Relaxed structures from a DFT study of C on O's site next to Mg on Ga's site in Ga2O3 (C2/m); at a 6-fold site of Ga and a 3-fold site of O

They can include metastable forms, forms that only their symmetry keeps from distorting, and reference structures, such as a clean host or a free molecule. Many lattices were held, and may come from another functional. Learned potentials proposed many of the starting structures, and made any amorphous part.

A supercell with the defect (1 C, 31 Ga, 1 Mg and 47 O atoms, charge +2, net moment 1 μB), relaxed in HSE06:
80
Lattice="-7.5171 -1.5199 5.6388 -6.1283 7.5996 -0.0022 -4.7395 -7.5996 -5.6432" pbc="T T T"
O -8.892 -2.963 -5.307
Ga -6.94 -6.086 -4.573
Ga -6.892 -3.012 -4.555
O -5.04 -6.032 -4.272
O -11.186 -1.49 -4.303
Ga -4.021 -4.534 -3.965
Ga -10.254 -3.021 -3.969
Ga -10.219 0.038 -3.968
O -7.328 -4.534 -3.45
O -7.243 -1.495 -3.458
O -7.335 -7.591 -3.437
O -9.698 -6.071 -2.223
O -9.72 -3.036 -2.241
O -3.545 -1.554 -2.227
O -9.677 -0.007 -2.237
O -9.667 3.019 -2.21
Ga -6.852 -4.566 -1.687
Ga -12.987 -3.058 -1.691
Ga -6.786 -1.516 -1.676
Ga -12.978 -0.008 -1.666
Ga -6.842 1.511 -1.645
O -11.966 -4.572 -1.431
O -5.838 -3.064 -1.367
O -12.001 -1.538 -1.392
O -5.859 0.023 -1.39
O -11.974 1.513 -1.427
O -5.786 3.03 -1.438
Ga -10.028 -7.566 -1.059
Ga -10.05 -4.541 -1.069
Ga -3.923 -3.029 -1.116
Ga -10.072 -1.533 -1.097
Ga -10.061 1.498 -1.103
Mg -3.971 -0.142 -0.896
Ga -4.023 3.102 -0.763
O -8.184 -4.545 -0.386
O -14.34 -3.095 -0.403
O -8.141 -1.56 -0.39
O -14.308 -0.032 -0.355
O -2.013 0.042 -0.357
O -8.132 4.571 -0.417
O -8.136 1.524 -0.259
O -10.177 -0.034 0.233
O -10.242 -6.069 0.329
O -10.235 -3.03 0.319
O -4.118 1.554 0.331
O -10.194 2.987 0.322
O -4.094 -1.637 0.429
O -16.348 -1.458 0.429
Ga -8.304 -0.119 0.944
Ga -8.307 3.148 0.885
Ga -8.365 -3.06 1.018
Ga -14.523 1.524 1.028
Ga -8.359 6.107 1.042
Ga -14.42 -1.453 1.116
O -12.644 1.513 1.22
O -12.517 -4.536 1.341
O -6.445 -3.057 1.444
O -6.442 -0.02 1.423
Ga -11.65 3.01 1.441
O -6.449 3.016 1.357
O -12.488 -1.44 1.45
Ga -11.511 0.092 1.523
Ga -11.522 -3.01 1.67
Ga -5.425 -1.553 1.707
Ga -5.443 1.502 1.665
O -8.706 -4.561 2.18
O -8.709 -1.54 2.189
O -14.843 0.039 2.232
O -8.66 4.515 2.168
O -9.017 1.272 2.484
C -10.357 1.174 2.754
O -10.877 2.416 3.136
O -11.08 6.059 3.473
Ga -14.325 3.037 3.917
Ga -8.229 -1.551 3.966
Ga -8.145 1.483 4.205
O -13.291 4.534 4.211
O -7.195 -0.045 4.27
Ga -11.493 4.75 4.803
O -9.593 1.541 5.344

A supercell with the defect (1 C, 31 Ga, 1 Mg and 47 O atoms, charge +2, net moment 1 μB), relaxed in PBEsol:
80
Lattice="-7.5171 -1.5199 5.6388 -6.1283 7.5996 -0.0022 -4.7395 -7.5996 -5.6432" pbc="T T T"
O -8.887 -2.972 -5.321
Ga -6.942 -6.089 -4.567
Ga -6.9 -3.016 -4.551
O -5.041 -6.031 -4.272
O -11.184 -1.49 -4.3
Ga -4.015 -4.533 -3.958
Ga -10.243 -3.023 -3.969
Ga -10.211 0.039 -3.962
O -7.359 -4.538 -3.45
O -7.277 -1.499 -3.455
O -7.362 -7.596 -3.436
O -9.664 -6.075 -2.221
O -9.684 -3.036 -2.242
O -3.514 -1.552 -2.225
O -9.646 -0.006 -2.231
O -9.634 3.019 -2.205
Ga -6.857 -4.568 -1.689
Ga -12.989 -3.055 -1.691
Ga -6.794 -1.519 -1.676
Ga -12.978 -0.009 -1.668
Ga -6.856 1.506 -1.65
O -5.786 3.022 -1.455
O -11.955 -4.569 -1.446
O -5.836 -3.066 -1.368
O -11.994 -1.538 -1.391
O -5.861 0.021 -1.388
O -11.968 1.513 -1.434
Ga -10.021 -7.575 -1.06
Ga -10.043 -4.542 -1.072
Ga -3.92 -3.028 -1.113
Ga -10.069 -1.533 -1.096
Ga -10.059 1.499 -1.097
Mg -3.967 -0.13 -0.911
Ga -4.019 3.082 -0.784
O -8.182 -4.547 -0.374
O -14.33 -3.088 -0.386
O -8.146 -1.561 -0.38
O -8.128 4.576 -0.404
O -14.303 -0.031 -0.346
O -2.01 0.042 -0.349
O -8.139 1.523 -0.245
O -10.185 -0.029 0.24
O -10.249 -6.07 0.317
O -10.242 -3.031 0.308
O -4.116 1.541 0.329
O -10.198 2.991 0.315
O -4.098 -1.637 0.416
O -16.349 -1.459 0.417
Ga -8.307 3.145 0.898
Ga -8.377 -3.058 1.022
Ga -8.309 -0.117 0.953
Ga -14.53 1.521 1.029
Ga -8.358 6.105 1.04
Ga -14.421 -1.463 1.112
O -12.65 1.516 1.222
O -12.521 -4.536 1.342
O -6.464 -3.041 1.447
O -6.447 -0.019 1.434
Ga -11.664 3.026 1.43
O -6.445 3.016 1.356
O -12.493 -1.438 1.465
Ga -11.512 0.098 1.548
Ga -11.519 -3.011 1.674
Ga -5.417 -1.549 1.708
Ga -5.437 1.502 1.67
O -8.742 -4.563 2.179
O -8.75 -1.537 2.193
O -14.877 0.033 2.227
O -8.686 4.517 2.171
O -9.024 1.27 2.497
C -10.364 1.199 2.773
O -10.865 2.462 3.127
O -11.044 6.049 3.472
Ga -14.331 3.031 3.914
Ga -8.232 -1.557 3.965
Ga -8.129 1.482 4.222
O -13.29 4.529 4.201
O -7.185 -0.054 4.256
Ga -11.491 4.735 4.793
O -9.588 1.542 5.351

A supercell with the defect (1 C, 31 Ga, 1 Mg and 47 O atoms, charge +2, net moment 1 μB), relaxed in RPBE:
80
Lattice="-7.5171 -1.5199 5.6388 -6.1283 7.5996 -0.0022 -4.7395 -7.5996 -5.6432" pbc="T T T"
O -8.89 -2.983 -5.337
Ga -6.949 -6.097 -4.567
Ga -6.912 -3.021 -4.541
O -5.043 -6.031 -4.266
O -11.189 -1.49 -4.287
Ga -10.231 -3.023 -3.968
Ga -10.198 0.038 -3.957
Ga -4.005 -4.532 -3.949
O -7.409 -4.547 -3.452
O -7.406 -7.602 -3.435
O -7.327 -1.505 -3.443
O -9.629 -3.035 -2.25
O -9.612 -6.083 -2.229
O -3.469 -1.543 -2.223
O -9.601 -0.005 -2.23
O -9.586 3.018 -2.204
Ga -6.866 -4.57 -1.697
Ga -12.991 -3.055 -1.687
Ga -6.797 -1.521 -1.673
Ga -12.98 -0.01 -1.673
Ga -6.868 1.496 -1.653
O -11.936 -4.566 -1.47
O -11.961 1.514 -1.452
O -5.778 3.009 -1.491
O -5.828 -3.071 -1.38
O -11.983 -1.538 -1.398
O -5.846 0.018 -1.395
Ga -10.005 -7.59 -1.071
Ga -10.027 -4.545 -1.084
Ga -3.907 -3.028 -1.114
Ga -10.059 -1.532 -1.1
Ga -10.054 1.5 -1.094
Mg -3.959 -0.129 -0.925
O -8.17 -4.548 -0.361
O -14.314 -3.087 -0.365
O -8.14 -1.56 -0.365
O -2.014 0.046 -0.351
O -8.116 4.57 -0.38
O -14.289 -0.036 -0.336
O -8.134 1.519 -0.232
O -10.263 -6.075 0.3
O -10.256 -3.031 0.296
O -10.202 -0.022 0.252
O -4.123 1.524 0.301
O -10.211 2.995 0.312
O -4.109 -1.632 0.397
O -16.358 -1.469 0.398
Ga -8.322 3.127 0.937
Ga -8.397 -3.052 1.033
Ga -8.317 -0.108 0.968
Ga -14.543 1.516 1.037
Ga -8.366 6.097 1.043
Ga -14.428 -1.474 1.114
O -12.659 1.516 1.241
O -12.527 -4.536 1.355
O -6.453 -0.018 1.45
Ga -11.681 3.04 1.425
O -6.444 3.015 1.363
O -6.487 -3.026 1.461
O -12.498 -1.434 1.498
Ga -11.508 0.104 1.587
Ga -11.512 -3.008 1.684
Ga -5.409 -1.544 1.706
Ga -5.423 1.5 1.668
O -8.795 -4.564 2.185
O -8.822 -1.521 2.205
O -14.926 0.024 2.229
O -8.74 4.514 2.186
O -9.011 1.316 2.487
C -10.356 1.244 2.791
O -10.852 2.527 3.132
O -10.987 6.03 3.459
Ga -14.342 3.019 3.914
Ga -8.243 -1.567 3.962
O -7.17 -0.07 4.231
Ga -8.104 1.477 4.232
O -13.289 4.52 4.183
Ga -11.529 1.547 4.833
Ga -11.481 4.712 4.768
O -9.573 1.539 5.351

A supercell with the defect (1 C, 31 Ga, 1 Mg and 47 O atoms, charge +2, net moment 1 μB), relaxed in r2SCAN:
80
Lattice="-7.5171 -1.5199 5.6388 -6.1283 7.5996 -0.0022 -4.7395 -7.5996 -5.6432" pbc="T T T"
O -8.888 -2.964 -5.312
Ga -6.942 -6.088 -4.579
Ga -6.898 -3.016 -4.554
O -5.043 -6.031 -4.272
O -11.189 -1.491 -4.3
Ga -4.015 -4.534 -3.96
Ga -10.247 -3.022 -3.967
Ga -10.215 0.038 -3.965
O -7.346 -4.539 -3.453
O -7.263 -1.498 -3.458
O -7.35 -7.593 -3.44
O -9.678 -6.074 -2.221
O -9.698 -3.038 -2.24
O -3.529 -1.553 -2.223
O -9.659 -0.007 -2.234
O -9.649 3.019 -2.204
Ga -6.856 -4.569 -1.689
Ga -12.986 -3.055 -1.688
Ga -6.792 -1.518 -1.678
Ga -12.978 -0.008 -1.67
Ga -6.851 1.508 -1.649
O -11.956 -4.569 -1.437
O -5.836 -3.066 -1.37
O -11.992 -1.537 -1.393
O -5.856 0.021 -1.391
O -11.967 1.513 -1.429
O -5.787 3.026 -1.446
Ga -10.024 -7.572 -1.056
Ga -10.045 -4.543 -1.067
Ga -3.923 -3.03 -1.108
Ga -10.067 -1.534 -1.094
Ga -10.058 1.499 -1.096
Mg -3.97 -0.138 -0.903
Ga -4.023 3.1 -0.773
O -8.181 -4.547 -0.378
O -14.333 -3.09 -0.392
O -8.142 -1.561 -0.383
O -14.303 -0.03 -0.351
O -2.014 0.041 -0.355
O -8.132 4.571 -0.403
O -8.138 1.523 -0.254
O -10.182 -0.032 0.238
O -10.245 -6.071 0.322
O -10.239 -3.031 0.314
O -4.117 1.548 0.321
O -10.199 2.99 0.323
O -4.098 -1.635 0.419
O -16.35 -1.459 0.419
Ga -8.306 -0.114 0.949
Ga -8.311 3.138 0.902
Ga -8.371 -3.058 1.019
Ga -14.525 1.522 1.026
Ga -8.361 6.102 1.039
Ga -14.423 -1.459 1.108
O -12.647 1.513 1.229
O -12.522 -4.538 1.342
O -6.458 -3.048 1.444
O -6.445 -0.018 1.428
Ga -11.656 3.018 1.448
O -6.448 3.015 1.359
O -12.495 -1.442 1.453
Ga -11.511 0.09 1.536
Ga -11.521 -3.013 1.674
Ga -5.42 -1.549 1.705
Ga -5.434 1.502 1.666
O -8.726 -4.562 2.179
O -8.732 -1.535 2.19
O -14.86 0.036 2.227
O -8.678 4.516 2.173
O -9.005 1.289 2.471
C -10.351 1.182 2.758
O -10.871 2.436 3.143
O -11.06 6.053 3.471
Ga -14.336 3.033 3.918
Ga -8.232 -1.557 3.965
Ga -8.136 1.482 4.205
O -13.29 4.529 4.206
O -7.188 -0.052 4.26
Ga -11.489 4.739 4.793
O -9.59 1.54 5.342
